Relaxed structures from a DFT study of the Cu adatom on Al/Cu-terminated C2/m CuAl(100)

They can include metastable forms and reference structures, such as a clean host or a free molecule. Learned potentials proposed many of the starting structures, and made any amorphous part.

A slab (Al36Cu41), relaxed in r2SCAN with the first 28 atoms held:
77
Lattice="8.1312 -6.8543 0 8.1312 6.8543 0 0 0 24" pbc="T T F"
Cu 6.098 -3.544 6.5
Cu 10.164 -3.544 6.5
Cu 6.098 3.31 6.5
Cu 10.164 3.31 6.5
Cu 8.131 -6.729 6.655
Cu 4.066 0.126 6.655
Cu 8.131 0.126 6.655
Cu 12.197 0.125 6.655
Al 2.033 -1.328 7.503
Al 6.098 -1.328 7.503
Al 10.164 -1.328 7.503
Al 14.23 -1.328 7.503
Al 8.131 -4.233 7.829
Al 4.066 2.622 7.829
Al 8.131 2.622 7.829
Al 12.197 2.622 7.829
Cu 2.033 1.122 7.965
Cu 6.098 1.122 7.965
Cu 10.164 1.122 7.965
Cu 14.23 1.122 7.965
Al 8.131 -6.851 9.033
Cu 6.098 -3.424 9.033
Cu 10.164 -3.424 9.033
Al 4.066 0.003 9.033
Al 8.131 0.003 9.033
Al 12.197 0.003 9.033
Cu 6.098 3.43 9.033
Cu 10.164 3.43 9.033
Cu 2.032 -1.107 10.089
Cu 6.099 -1.106 10.093
Cu 10.163 -1.106 10.093
Cu 14.23 -1.107 10.089
Al 8.131 -2.612 10.197
Al 4.065 -2.6 10.256
Al 12.197 -2.601 10.256
Al 8.131 4.257 10.254
Al 2.021 1.354 10.54
Al 6.1 1.364 10.527
Al 10.163 1.364 10.527
Al 14.241 1.354 10.54
Cu 4.063 -0.148 11.409
Cu 8.131 -0.108 11.399
Cu 12.199 -0.148 11.409
Cu 8.131 6.707 11.418
Cu 6.089 -3.281 11.626
Cu 10.173 -3.28 11.627
Cu 6.098 3.588 11.627
Cu 10.164 3.588 11.627
Al 4.07 2.146 12.302
Al 12.193 2.146 12.302
Al 8.131 2.16 12.309
Al 8.131 -4.721 12.374
Cu 8.131 -2.283 12.732
Al 2.037 -0.855 12.731
Al 14.225 -0.855 12.731
Al 6.089 -0.836 12.736
Al 10.173 -0.836 12.736
Cu 4.076 -2.334 13.044
Cu 12.187 -2.334 13.044
Cu 8.131 4.536 13.028
Cu 8.131 -6.784 13.901
Cu 4.069 0.067 13.885
Cu 8.131 0.109 13.879
Cu 12.193 0.067 13.885
Al 6.122 -3.191 14.189
Al 10.141 -3.191 14.189
Al 6.092 3.671 14.182
Al 10.17 3.671 14.182
Al 2.035 1.032 14.744
Al 14.227 1.032 14.744
Cu 4.067 2.403 14.727
Cu 8.131 2.446 14.73
Cu 12.195 2.403 14.727
Al 6.103 1.03 14.77
Al 10.159 1.03 14.77
Cu 8.131 -4.462 14.863
Cu 8.131 -1.964 15.095

A slab (Al36Cu41), relaxed in r2SCAN with the first 28 atoms held:
77
Lattice="8.1312 -6.8543 0 8.1312 6.8543 0 0 0 24" pbc="T T F"
Cu 6.098 -3.544 6.5
Cu 10.164 -3.544 6.5
Cu 6.098 3.31 6.5
Cu 10.164 3.31 6.5
Cu 8.131 -6.729 6.655
Cu 4.066 0.126 6.655
Cu 8.131 0.126 6.655
Cu 12.197 0.125 6.655
Al 2.033 -1.328 7.503
Al 6.098 -1.328 7.503
Al 10.164 -1.328 7.503
Al 14.23 -1.328 7.503
Al 8.131 -4.233 7.829
Al 4.066 2.622 7.829
Al 8.131 2.622 7.829
Al 12.197 2.622 7.829
Cu 2.033 1.122 7.965
Cu 6.098 1.122 7.965
Cu 10.164 1.122 7.965
Cu 14.23 1.122 7.965
Al 8.131 -6.851 9.033
Cu 6.098 -3.424 9.033
Cu 10.164 -3.424 9.033
Al 4.066 0.003 9.033
Al 8.131 0.003 9.033
Al 12.197 0.003 9.033
Cu 6.098 3.43 9.033
Cu 10.164 3.43 9.033
Cu 2.032 -1.105 10.089
Cu 6.097 -1.103 10.086
Cu 10.166 -1.103 10.104
Cu 14.231 -1.097 10.098
Al 8.119 -2.599 10.249
Al 12.204 -2.604 10.18
Al 8.134 4.258 10.249
Al 4.065 -2.591 10.25
Al 2.049 1.35 10.531
Al 6.079 1.353 10.542
Al 10.163 1.36 10.536
Al 14.236 1.368 10.536
Cu 4.061 -0.132 11.419
Cu 8.144 -0.148 11.413
Cu 12.18 -0.105 11.41
Cu 8.137 6.73 11.411
Cu 6.087 -3.269 11.636
Cu 10.161 -3.271 11.562
Cu 6.114 3.576 11.603
Cu 10.16 3.591 11.633
Al 8.166 -4.68 12.32
Al 8.124 2.152 12.294
Al 12.19 2.164 12.297
Al 4.053 2.158 12.383
Cu 12.225 -2.277 12.72
Al 2.023 -0.834 12.733
Al 6.094 -0.827 12.716
Al 14.246 -0.826 12.729
Al 10.148 -0.938 12.809
Cu 4.054 -2.303 13.014
Cu 8.101 -2.317 13.005
Cu 8.122 4.535 13.043
Cu 8.128 -6.768 13.888
Cu 4.055 0.095 13.902
Cu 8.121 0.07 13.884
Cu 12.21 0.086 13.92
Cu 10.168 -3.322 13.985
Al 6.089 -3.103 14.21
Al 6.085 3.662 14.154
Al 10.15 3.698 14.189
Al 2.022 1.16 14.649
Cu 8.099 -4.387 14.726
Al 10.164 1.044 14.722
Al 14.241 1.099 14.722
Cu 8.131 2.407 14.718
Cu 12.189 2.477 14.698
Al 6.087 1.04 14.756
Cu 4.079 2.458 14.88
Al 11.84 -1.962 15.15

A slab (Al36Cu41), relaxed in r2SCAN with the first 28 atoms held:
77
Lattice="8.1312 -6.8543 0 8.1312 6.8543 0 0 0 24" pbc="T T F"
Cu 6.098 -3.544 6.5
Cu 10.164 -3.544 6.5
Cu 6.098 3.31 6.5
Cu 10.164 3.31 6.5
Cu 8.131 -6.729 6.655
Cu 4.066 0.126 6.655
Cu 8.131 0.126 6.655
Cu 12.197 0.125 6.655
Al 2.033 -1.328 7.503
Al 6.098 -1.328 7.503
Al 10.164 -1.328 7.503
Al 14.23 -1.328 7.503
Al 8.131 -4.233 7.829
Al 4.066 2.622 7.829
Al 8.131 2.622 7.829
Al 12.197 2.622 7.829
Cu 2.033 1.122 7.965
Cu 6.098 1.122 7.965
Cu 10.164 1.122 7.965
Cu 14.23 1.122 7.965
Al 8.131 -6.851 9.033
Cu 6.098 -3.424 9.033
Cu 10.164 -3.424 9.033
Al 4.066 0.003 9.033
Al 8.131 0.003 9.033
Al 12.197 0.003 9.033
Cu 6.098 3.43 9.033
Cu 10.164 3.43 9.033
Cu 10.164 -1.103 10.044
Cu 2.033 -1.112 10.089
Cu 6.1 -1.106 10.093
Cu 14.228 -1.105 10.093
Al 4.069 -2.604 10.257
Al 8.13 -2.598 10.266
Al 12.198 -2.598 10.266
Al 8.127 4.251 10.257
Al 2.033 1.344 10.535
Al 6.091 1.361 10.537
Al 10.164 1.364 10.53
Al 14.236 1.361 10.537
Cu 4.073 -0.152 11.42
Cu 8.113 -0.131 11.409
Cu 12.215 -0.131 11.409
Cu 8.124 6.703 11.42
Cu 6.106 -3.274 11.629
Cu 10.164 -3.287 11.587
Cu 6.091 3.58 11.629
Cu 10.164 3.59 11.624
Al 8.134 -4.707 12.335
Al 4.062 2.148 12.335
Al 8.138 2.141 12.321
Al 12.191 2.141 12.321
Al 10.164 -0.861 12.561
Al 6.123 -0.861 12.745
Al 14.205 -0.861 12.744
Al 2.033 -0.845 12.72
Cu 4.077 -2.333 13.003
Cu 8.12 4.521 13.003
Cu 8.161 -2.315 13.08
Cu 12.167 -2.315 13.081
Cu 8.11 -6.834 13.906
Cu 4.088 0.021 13.905
Cu 8.191 0.079 13.925
Cu 12.138 0.079 13.925
Al 10.164 -3.421 14.068
Al 6.128 -3.195 14.174
Al 6.069 3.659 14.174
Al 10.164 3.727 14.19
Cu 8.114 2.479 14.724
Cu 12.214 2.479 14.724
Cu 8.121 -4.534 14.776
Al 2.033 0.909 14.834
Al 6.13 1.032 14.751
Al 14.198 1.032 14.751
Cu 4.075 2.321 14.776
Cu 10.166 -1.188 14.903
Al 10.164 1.195 14.89

A slab (Al36Cu41), relaxed in r2SCAN with the first 28 atoms held:
77
Lattice="8.1312 -6.8543 0 8.1312 6.8543 0 0 0 24" pbc="T T F"
Cu 6.098 -3.544 6.5
Cu 10.164 -3.544 6.5
Cu 6.098 3.31 6.5
Cu 10.164 3.31 6.5
Cu 8.131 -6.729 6.655
Cu 4.066 0.126 6.655
Cu 8.131 0.126 6.655
Cu 12.197 0.125 6.655
Al 2.033 -1.328 7.503
Al 6.098 -1.328 7.503
Al 10.164 -1.328 7.503
Al 14.23 -1.328 7.503
Al 8.131 -4.233 7.829
Al 4.066 2.622 7.829
Al 8.131 2.622 7.829
Al 12.197 2.622 7.829
Cu 2.033 1.122 7.965
Cu 6.098 1.122 7.965
Cu 10.164 1.122 7.965
Cu 14.23 1.122 7.965
Al 8.131 -6.851 9.033
Cu 6.098 -3.424 9.033
Cu 10.164 -3.424 9.033
Al 4.066 0.003 9.033
Al 8.131 0.003 9.033
Al 12.197 0.003 9.033
Cu 6.098 3.43 9.033
Cu 10.164 3.43 9.033
Cu 2.035 -1.105 10.085
Cu 6.099 -1.11 10.092
Cu 10.164 -1.11 10.092
Cu 14.228 -1.105 10.085
Al 4.066 -2.599 10.258
Al 8.131 -2.603 10.252
Al 12.196 -2.599 10.258
Al 8.131 4.261 10.257
Al 2.02 1.358 10.544
Al 6.098 1.354 10.536
Al 10.165 1.354 10.536
Al 14.243 1.358 10.544
Cu 8.131 -0.152 11.411
Cu 4.068 -0.146 11.409
Cu 12.194 -0.146 11.409
Cu 8.131 6.704 11.401
Cu 6.104 -3.269 11.617
Cu 10.158 -3.269 11.617
Cu 6.098 3.588 11.626
Cu 10.165 3.588 11.627
Al 4.061 2.148 12.312
Al 8.131 2.149 12.307
Al 12.201 2.148 12.312
Al 8.131 -4.722 12.381
Al 6.096 -0.853 12.74
Al 10.167 -0.853 12.739
Al 2.038 -0.829 12.73
Al 14.225 -0.829 12.73
Cu 4.064 -2.319 13.024
Cu 8.131 -2.314 13.009
Cu 12.198 -2.319 13.025
Cu 8.131 4.532 13.016
Cu 8.131 -6.808 13.87
Cu 4.056 0.078 13.89
Cu 8.131 0.076 13.885
Cu 12.207 0.078 13.89
Al 6.097 -3.221 14.146
Al 10.166 -3.221 14.146
Al 6.098 3.699 14.188
Al 10.165 3.699 14.188
Al 6.101 1.064 14.726
Al 10.161 1.064 14.726
Cu 4.072 2.422 14.735
Cu 8.131 2.435 14.728
Cu 12.19 2.422 14.735
Cu 8.131 -4.385 14.807
Al 2.058 1.03 14.889
Al 14.205 1.03 14.89
Cu 8.132 -6.326 16.212

A slab (Al36Cu41), relaxed in r2SCAN with the first 28 atoms held:
77
Lattice="8.1312 -6.8543 0 8.1312 6.8543 0 0 0 24" pbc="T T F"
Cu 6.098 -3.544 6.5
Cu 10.164 -3.544 6.5
Cu 6.098 3.31 6.5
Cu 10.164 3.31 6.5
Cu 8.131 -6.729 6.655
Cu 4.066 0.126 6.655
Cu 8.131 0.126 6.655
Cu 12.197 0.125 6.655
Al 2.033 -1.328 7.503
Al 6.098 -1.328 7.503
Al 10.164 -1.328 7.503
Al 14.23 -1.328 7.503
Al 8.131 -4.233 7.829
Al 4.066 2.622 7.829
Al 8.131 2.622 7.829
Al 12.197 2.622 7.829
Cu 2.033 1.122 7.965
Cu 6.098 1.122 7.965
Cu 10.164 1.122 7.965
Cu 14.23 1.122 7.965
Al 8.131 -6.851 9.033
Cu 6.098 -3.424 9.033
Cu 10.164 -3.424 9.033
Al 4.066 0.003 9.033
Al 8.131 0.003 9.033
Al 12.197 0.003 9.033
Cu 6.098 3.43 9.033
Cu 10.164 3.43 9.033
Cu 2.033 -1.108 10.077
Cu 6.096 -1.105 10.093
Cu 10.164 -1.105 10.084
Cu 14.232 -1.105 10.093
Al 8.127 -2.604 10.249
Al 12.201 -2.604 10.249
Al 4.066 -2.597 10.267
Al 8.13 4.257 10.267
Al 6.08 1.358 10.54
Al 10.164 1.355 10.538
Al 14.248 1.358 10.54
Al 2.033 1.355 10.554
Cu 4.06 -0.14 11.413
Cu 8.127 -0.144 11.407
Cu 12.201 -0.144 11.407
Cu 8.136 6.715 11.413
Cu 6.107 -3.277 11.63
Cu 10.164 -3.259 11.579
Cu 6.09 3.577 11.63
Cu 10.164 3.581 11.631
Al 8.125 2.144 12.305
Al 12.203 2.144 12.305
Al 8.138 -4.713 12.39
Al 4.059 2.141 12.39
Al 2.033 -0.866 12.714
Al 6.097 -0.858 12.737
Al 14.231 -0.858 12.737
Al 10.164 -0.843 12.731
Cu 4.077 -2.339 13.042
Cu 8.135 -2.308 12.976
Cu 12.193 -2.308 12.976
Cu 8.12 4.515 13.042
Cu 8.13 -6.807 13.887
Cu 4.067 0.048 13.887
Cu 8.128 0.069 13.889
Cu 12.2 0.069 13.889
Al 10.164 -3.272 14.041
Al 6.151 -3.197 14.184
Al 6.046 3.658 14.185
Al 10.164 3.687 14.196
Al 10.164 1.062 14.737
Cu 8.118 2.425 14.724
Cu 12.21 2.425 14.724
Al 6.094 1.041 14.762
Al 14.234 1.04 14.763
Cu 8.165 -4.503 14.862
Al 2.033 0.84 14.912
Cu 4.031 2.351 14.862
Cu 10.164 -4.115 16.307

A slab (Al36Cu41), relaxed in r2SCAN with the first 28 atoms held:
77
Lattice="8.1312 -6.8543 0 8.1312 6.8543 0 0 0 24" pbc="T T F"
Cu 6.098 -3.544 6.5
Cu 10.164 -3.544 6.5
Cu 6.098 3.31 6.5
Cu 10.164 3.31 6.5
Cu 8.131 -6.729 6.655
Cu 4.066 0.126 6.655
Cu 8.131 0.126 6.655
Cu 12.197 0.125 6.655
Al 2.033 -1.328 7.503
Al 6.098 -1.328 7.503
Al 10.164 -1.328 7.503
Al 14.23 -1.328 7.503
Al 8.131 -4.233 7.829
Al 4.066 2.622 7.829
Al 8.131 2.622 7.829
Al 12.197 2.622 7.829
Cu 2.033 1.122 7.965
Cu 6.098 1.122 7.965
Cu 10.164 1.122 7.965
Cu 14.23 1.122 7.965
Al 8.131 -6.851 9.033
Cu 6.098 -3.424 9.033
Cu 10.164 -3.424 9.033
Al 4.066 0.003 9.033
Al 8.131 0.003 9.033
Al 12.197 0.003 9.033
Cu 6.098 3.43 9.033
Cu 10.164 3.43 9.033
Cu 2.033 -1.103 10.044
Cu 6.097 -1.106 10.093
Cu 10.164 -1.112 10.089
Cu 14.231 -1.106 10.093
Al 4.067 -2.598 10.266
Al 8.127 -2.604 10.257
Al 12.2 -2.604 10.257
Al 8.13 4.256 10.265
Al 10.164 1.344 10.534
Al 2.033 1.364 10.53
Al 6.105 1.36 10.537
Al 14.223 1.361 10.537
Cu 8.124 -0.152 11.42
Cu 12.204 -0.151 11.42
Cu 4.083 -0.131 11.409
Cu 8.113 6.723 11.409
Cu 6.091 -3.275 11.629
Cu 10.164 -3.264 11.624
Cu 6.106 3.58 11.629
Cu 10.164 3.567 11.587
Al 8.138 -4.714 12.32
Al 4.059 2.141 12.32
Al 8.134 2.147 12.334
Al 12.194 2.148 12.334
Al 2.033 -0.861 12.56
Al 6.073 -0.862 12.744
Al 14.255 -0.861 12.744
Al 10.164 -0.846 12.719
Cu 8.12 -2.334 13.002
Cu 12.208 -2.334 13.003
Cu 4.036 -2.315 13.082
Cu 8.161 4.539 13.079
Cu 8.191 -6.776 13.924
Cu 8.109 0.02 13.905
Cu 12.219 0.02 13.904
Cu 4.007 0.079 13.923
Al 10.163 3.433 14.069
Al 6.069 -3.196 14.174
Al 10.164 -3.129 14.188
Al 6.129 3.659 14.174
Cu 8.114 -4.376 14.723
Cu 4.083 2.479 14.723
Al 10.164 0.908 14.833
Al 6.066 1.032 14.751
Al 14.262 1.032 14.751
Cu 8.121 2.32 14.776
Cu 12.206 2.32 14.776
Cu 2.036 -1.189 14.902
Al 2.033 1.194 14.891
